Relaxed crystal structures

NaCO3 (P21/c), relaxed in r2SCAN:
{"group": "P2_1/c", "cell": {"a": 3.489, "b": 9.166, "c": 8.28, "beta": 108.14}, "sites": [["Na", "4e", 0.076, 0.0014, 0.2979], ["C", "4e", 0.3034, 0.2288, 0.0584], ["O", "4e", 0.0794, 0.1612, 0.9292], ["O", "4e", 0.3243, 0.1342, 0.5636], ["O", "4e", 0.494, 0.1456, 0.1801]]}

NaMn2O4 (Imma), relaxed in r2SCAN:
{"group": "Imma", "cell": {"a": 5.783, "b": 5.88, "c": 9.062}, "sites": [["Na", "4e", 0, 0.25, 0.1157], ["Mn", "4b", 0, 0, 0.5], ["Mn", "4d", 0.25, 0.25, 0.75], ["O", "8h", 0, -0.0407, 0.2564], ["O", "8i", 0.2164, 0.25, 0.5359]]}

NaCr2O4 (Fd-3m), relaxed in r2SCAN:
{"group": "Fd-3m", "origin": 2, "cell": {"a": 8.479}, "sites": [["Na", "8a", 0.125, 0.125, 0.125], ["Cr", "16d", 0.5, 0.5, 0.5], ["O", "32e", 0.2702, 0.2702, 0.2702]]}

Na3Mn4O8 (C2/m), relaxed in r2SCAN:
{"group": "C2/m", "cell": {"a": 10.832, "b": 5.927, "c": 5.881, "beta": 121.07}, "sites": [["Na", "2a", 0, 0, 0], ["Na", "4f", 0.25, 0.25, 0.5], ["Mn", "2b", 0, 0.5, 0], ["Mn", "2d", 0, 0.5, 0.5], ["Mn", "4e", 0.25, 0.25, 0], ["O", "4i", 0.2476, 0, 0.2043], ["O", "4i", 0.2904, 0, 0.821], ["O", "8j", 0.0026, 0.2913, 0.7542]]}

Na3Cr4O8 (R-3m), relaxed in r2SCAN:
{"group": "R-3m", "cell": {"a": 6.05, "c": 14.701}, "sites": [["Cr", "3a", 0, 0, 0], ["Cr", "9d", 0.5, 0, 0.5], ["Na", "9e", 0.5, 0, 0], ["O", "18h", 0.1416, -0.1416, 0.0882], ["O", "6c", 0, 0, 0.2345]]}

NaMn2O3 (C2/m), relaxed in r2SCAN:
{"group": "C2/m", "cell": {"a": 5.242, "b": 9.44, "c": 5.325, "beta": 106.26}, "sites": [["Mn", "2b", 0, 0.5, 0], ["Na", "4g", 0, 0.1666, 0], ["Mn", "2c", 0, 0, 0.5], ["Mn", "4h", 0, 0.3353, 0.5], ["O", "4i", 0.2804, 0, 0.2638], ["O", "8j", 0.2396, 0.3363, 0.2859]]}

NaMn2O4 (R-3m), relaxed in r2SCAN:
{"group": "R-3m", "cell": {"a": 5.849, "c": 15.505}, "sites": [["Mn", "3a", 0, 0, 0], ["Mn", "9d", 0.5, 0, 0.5], ["Na", "6c", 0, 0, 0.3711], ["O", "18h", 0.1454, -0.1454, 0.0996], ["O", "6c", 0, 0, 0.23]]}

NaMn3O6 (P1), relaxed in r2SCAN:
{"group": "P1", "cell": {"a": 5.709, "b": 8.55, "c": 6.352, "alpha": 60.5, "beta": 117.07, "gamma": 119.96}, "sites": [["Mn", "1a", 0.13, 0.913, 0.39], ["Mn", "1a", 0.5241, 0.0183, 0.0239], ["Mn", "1a", 0.0256, 0.3446, 0.0313], ["Mn", "1a", 0.5157, 0.3424, 0.0305], ["Mn", "1a", 0.0171, 0.6887, 0.0189], ["Mn", "1a", 0.527, 0.6914, 0.0094], ["Na", "1a", 0.9001, 0.1263, 0.6221], ["Na", "1a", 0.5495, 0.3946, 0.5264], ["O", "1a", 0.2756, 0.2044, 0.2427], ["O", "1a", 0.7224, 0.8439, 0.2076], ["O", "1a", 0.252, 0.847, 0.2082], ["O", "1a", 0.745, 0.1835, 0.2181], ["O", "1a", 0.2456, 0.5298, 0.1982], ["O", "1a", 0.7496, 0.5318, 0.2067], ["O", "1a", 0.7685, 0.8156, 0.8195], ["O", "1a", 0.3331, 0.1897, 0.844], ["O", "1a", 0.7857, 0.1885, 0.8436], ["O", "1a", 0.2899, 0.8503, 0.8124], ["O", "1a", 0.8005, 0.5028, 0.8518], ["O", "1a", 0.2915, 0.4977, 0.845]]}

NaMn3O6 (P1), relaxed in r2SCAN:
{"group": "P1", "cell": {"a": 5.674, "b": 8.555, "c": 6.034, "alpha": 65.75, "beta": 87.88, "gamma": 120.14}, "sites": [["Mn", "1a", 0.933, 0.911, 0.41], ["Mn", "1a", 0.5693, 0.0653, 0.0287], ["Mn", "1a", 0.0697, 0.394, 0.023], ["Mn", "1a", 0.5625, 0.3917, 0.0258], ["Mn", "1a", 0.08, 0.7496, -0.0047], ["Mn", "1a", 0.5844, 0.7458, 0.0068], ["Na", "1a", 0.2387, 0.2682, 0.577], ["Na", "1a", 0.9201, 0.5028, 0.5235], ["O", "1a", 0.1819, 0.2268, 0.2308], ["O", "1a", 0.6541, 0.8668, 0.2098], ["O", "1a", 0.166, 0.8637, 0.2113], ["O", "1a", 0.6704, 0.2107, 0.2192], ["O", "1a", 0.1846, 0.5582, 0.1912], ["O", "1a", 0.6845, 0.5587, 0.2], ["O", "1a", 0.9552, 0.9019, 0.7783], ["O", "1a", 0.4948, 0.2621, 0.8414], ["O", "1a", 0.9532, 0.2619, 0.8403], ["O", "1a", 0.4789, 0.9308, 0.8247], ["O", "1a", 0.9666, 0.5831, 0.8345], ["O", "1a", 0.4675, 0.581, 0.8297]]}
